Relaxed surfaces of Cr3Al2Ge4 (Pmmn)

Miller indices refer to the conventional cell with roughly a = 12.0 Å, b = 4.0 Å, c = 6.0 Å. A slab's termination, or an adsorbate's site, needn't be the most stable one. Unless it was free, the lattice is the bulk crystal's, which may come from another functional.

A (001) slab (8 Al, 12 Cr and 16 Ge atoms, net moment 33.3 μB), relaxed in r2SCAN:
36
Lattice="4.0241 0 0 0 12.0958 0 0 0 23.4656" pbc="T T F"
Ge 3.018 3.024 6.86
Ge 1.006 0.869 7.127
Ge 1.006 5.179 7.127
Al 3.018 7.101 7.099
Ge 1.006 9.072 7.095
Al 3.018 11.043 7.099
Cr 1.006 3.024 8.681
Cr 3.018 1 8.771
Cr 3.018 5.048 8.771
Cr 1.006 7.114 8.877
Cr 3.018 9.072 8.912
Cr 1.006 11.029 8.877
Ge 3.018 3.024 10.354
Al 1.006 1.032 10.487
Al 1.006 5.016 10.487
Ge 3.018 6.957 10.472
Ge 3.018 11.187 10.472
Ge 1.006 9.072 10.565
Ge 3.018 3.024 12.901
Ge 1.006 0.909 12.994
Ge 1.006 5.139 12.994
Al 3.018 7.08 12.979
Al 3.018 11.064 12.979
Ge 1.006 9.072 13.111
Cr 3.018 1.066 14.589
Cr 1.006 3.024 14.553
Cr 3.018 4.982 14.589
Cr 1.006 7.047 14.694
Cr 1.006 11.096 14.694
Cr 3.018 9.072 14.785
Ge 3.018 6.916 16.338
Ge 3.018 11.227 16.338
Al 1.006 1.053 16.366
Ge 3.018 3.024 16.371
Al 1.006 4.995 16.366
Ge 1.006 9.072 16.606

A (311) slab (20 Al, 30 Cr and 40 Ge atoms, net moment 8.2 μB), relaxed in r2SCAN:
90
Lattice="7.0592 0 0 -0.1774 15.6426 0 0 0 25.7609" pbc="T T F"
Ge 1.669 4.007 7.207
Ge 6.325 14.349 7.236
Ge 0.608 1.191 7.263
Al 2.927 6.446 7.336
Ge 4.061 9.136 7.286
Al 5.293 11.71 7.359
Cr 6.343 3.322 7.745
Cr 1.653 8.627 7.797
Cr 3.924 13.881 7.769
Cr 5.211 0.871 7.864
Cr 0.421 6.051 7.853
Cr 2.811 11.227 7.879
Ge 5.048 5.46 8.166
Ge 6.201 8.215 8.185
Al 1.398 13.453 8.171
Ge 2.734 0.361 8.261
Al 3.686 2.986 8.267
Ge 0.364 10.805 8.257
Al 0.847 4.27 9.797
Ge 4.218 12.174 9.81
Ge 5.479 14.68 9.759
Ge 6.69 1.82 9.873
Ge 1.898 6.947 9.863
Al 3.14 9.472 9.865
Cr 6.475 6.479 10.229
Cr 4.239 1.191 10.253
Cr 5.306 3.93 10.28
Cr 0.562 9.076 10.252
Cr 1.744 11.699 10.294
Cr 2.926 14.361 10.31
Al 1.666 0.829 10.816
Ge 2.902 3.321 10.849
Ge 4.009 6.069 10.847
Al 6.281 11.248 10.817
Ge 0.462 13.816 10.892
Ge 5.197 8.68 10.958
Ge 6.642 4.884 12.319
Al 0.79 7.433 12.347
Ge 1.883 9.988 12.26
Ge 3.091 12.666 12.331
Al 5.571 2.25 12.355
Ge 4.185 15.347 12.421
Cr 3.04 1.805 12.871
Cr 4.143 4.424 12.865
Cr 5.327 6.981 12.861
Cr 6.497 9.629 12.899
Cr 0.622 12.186 12.896
Cr 1.726 14.805 12.89
Ge 0.58 1.263 13.34
Ge 1.674 3.945 13.43
Al 3.976 9.177 13.414
Ge 5.183 11.726 13.442
Al 6.254 14.36 13.406
Ge 2.883 6.622 13.501
Ge 6.628 7.93 14.803
Al 3.277 0.138 14.945
Ge 4.303 2.794 14.869
Al 5.543 5.362 14.944
Ge 0.756 10.541 14.914
Ge 1.864 13.289 14.912
Cr 1.84 2.249 15.451
Cr 3.021 4.911 15.467
Cr 4.203 7.534 15.509
Cr 5.35 10.131 15.532
Cr 6.518 12.68 15.481
Cr 0.526 15.419 15.508
Al 1.625 7.138 15.895
Ge 2.867 9.663 15.898
Ge 5.134 14.79 15.888
Ge 6.345 1.93 16.002
Ge 0.547 4.436 15.951
Al 3.918 12.34 15.964
Ge 2.209 0.607 17.5
Ge 4.401 5.805 17.504
Al 1.079 13.624 17.494
Al 3.367 3.157 17.59
Ge 5.623 8.395 17.576
Ge 6.776 11.15 17.595
Cr 6.791 0.097 17.896
Cr 1.955 5.383 17.882
Cr 4.345 10.559 17.908
Cr 0.841 2.729 17.992
Cr 3.113 7.983 17.964
Cr 5.481 13.288 18.016
Al 6.531 4.9 18.402
Al 1.839 10.164 18.425
Ge 5.5 2.261 18.525
Ge 0.704 7.474 18.475
Ge 4.157 15.419 18.498
Ge 3.096 12.603 18.554

A (211) slab (16 Al, 24 Cr and 32 Ge atoms, net moment 5.9 μB), relaxed in r2SCAN:
72
Lattice="7.0592 0 0 -2.4713 13.7853 0 0 0 25.7273" pbc="T T F"
Ge -0.655 6.511 7.14
Cr 5.075 8.778 7.437
Al 3.105 10.848 7.551
Al 5.444 3.973 7.773
Cr 4.004 6.151 7.892
Ge 2.551 8.329 7.869
Ge 4.265 1.406 8.048
Ge 1.515 5.751 8.17
Ge 0.948 12.331 8.181
Cr 2.89 3.517 8.314
Cr 1.877 0.693 8.658
Ge 0.464 2.873 8.66
Ge -0.328 9.919 8.978
Cr -1.709 12.135 9.078
Al 6.298 0.584 9.242
Al 5.685 7.299 9.584
Cr 4.146 9.527 9.698
Ge 2.766 11.755 9.973
Ge 4.334 4.756 10.129
Cr 3.067 7.012 10.126
Al 1.609 9.218 10.329
Al 3.382 2.062 10.509
Cr 1.829 4.297 10.567
Ge 0.634 6.675 10.881
Cr 0.781 1.867 11.077
Ge -0.365 13.459 11.065
Ge -0.625 4.031 11.277
Ge -1.456 10.815 11.432
Cr 4.236 12.993 11.603
Ge 5.382 1.35 11.782
Ge 4.37 8.235 11.975
Cr 3.08 10.474 12.186
Al 1.657 12.695 12.296
Al 3.265 5.687 12.473
Cr 1.924 7.952 12.672
Ge 0.58 10.129 12.786
Ge 2.068 3.169 12.941
Cr 0.725 5.345 13.056
Al -0.616 7.61 13.254
Al 0.992 0.602 13.431
Cr -0.432 2.823 13.541
Ge 5.338 5.062 13.752
Ge 4.326 11.947 13.945
Cr 5.472 0.304 14.125
Ge 4.105 2.482 14.295
Ge 3.274 9.266 14.451
Cr 1.868 11.43 14.651
Ge 0.542 13.623 14.662
Ge 2.014 6.622 14.846
Cr 0.82 9 15.16
Al -0.734 11.235 15.218
Al 1.039 4.079 15.398
Cr -0.418 6.285 15.601
Ge 5.374 8.541 15.599
Ge -0.117 1.542 15.755
Cr 5.562 3.771 16.029
Al 4.023 5.998 16.143
Al 3.41 12.713 16.486
Cr 4.357 1.162 16.65
Ge 2.977 3.378 16.749
Ge 2.185 10.424 17.067
Cr 0.771 12.604 17.069
Cr -0.241 9.78 17.413
Ge 1.7 0.966 17.546
Ge 1.134 7.546 17.558
Ge -1.616 11.891 17.679
Cr 5.704 7.146 17.835
Ge 0.098 4.968 17.858
Al 4.264 9.324 17.954
Al 6.603 2.449 18.176
Cr 4.633 4.519 18.29
Ge 3.304 6.787 18.588

A (100) slab (4 Al, 6 Cr and 8 Ge atoms, net moment 17.3 μB), relaxed in r2SCAN with the first 6 atoms held:
18
Lattice="4.0241 0 0 0 5.7999 0 0 0 24.3828" pbc="T T F"
Ge 3.018 1.606 11.082
Cr 1.006 0.019 11.195
Al 3.018 4.107 11.18
Cr 3.018 0.034 13.188
Ge 1.006 1.659 13.188
Ge 1.006 4.193 13.188
Ge 3.018 1.574 7.134
Ge 3.018 4.117 7.083
Cr 1.006 5.762 7.057
Al 1.006 1.706 9.056
Ge 1.006 4.185 9.197
Cr 3.018 5.774 9.183
Cr 1.006 0.039 15.174
Ge 3.018 1.631 15.292
Al 3.018 4.113 15.345
Al 1.006 1.869 17.123
Cr 3.018 0.068 17.341
Ge 1.006 4.35 17.33
